Relaxed crystal structures

Ac2O3 (P-3m1), relaxed in HSE06:
{"group": "P-3m1", "cell": {"a": 4.077, "c": 6.32}, "sites": [["Ac", "2d", "1/3", "2/3", 0.2463], ["O", "2d", "1/3", "2/3", 0.6439], ["O", "1a", 0, 0, 0]]}

Lu2O2Se (P-3m1), relaxed in HSE06:
{"group": "P-3m1", "cell": {"a": 3.753, "c": 6.7}, "sites": [["Lu", "2d", "1/3", "2/3", 0.2919], ["O", "2d", "1/3", "2/3", 0.6257], ["Se", "1a", 0, 0, 0]]}

In2O3 (P-3m1), relaxed in HSE06:
{"group": "P-3m1", "cell": {"a": 3.394, "c": 6.217}, "sites": [["In", "2d", "1/3", "2/3", 0.2334], ["O", "2d", "1/3", "2/3", 0.6585], ["O", "1a", 0, 0, 0]]}

Ga2O3 (P-3m1), relaxed in HSE06:
{"group": "P-3m1", "cell": {"a": 2.988, "c": 7.279}, "sites": [["Ga", "2d", "1/3", "2/3", 0.1916], ["O", "2d", "1/3", "2/3", 0.7106], ["O", "1a", 0, 0, 0]]}
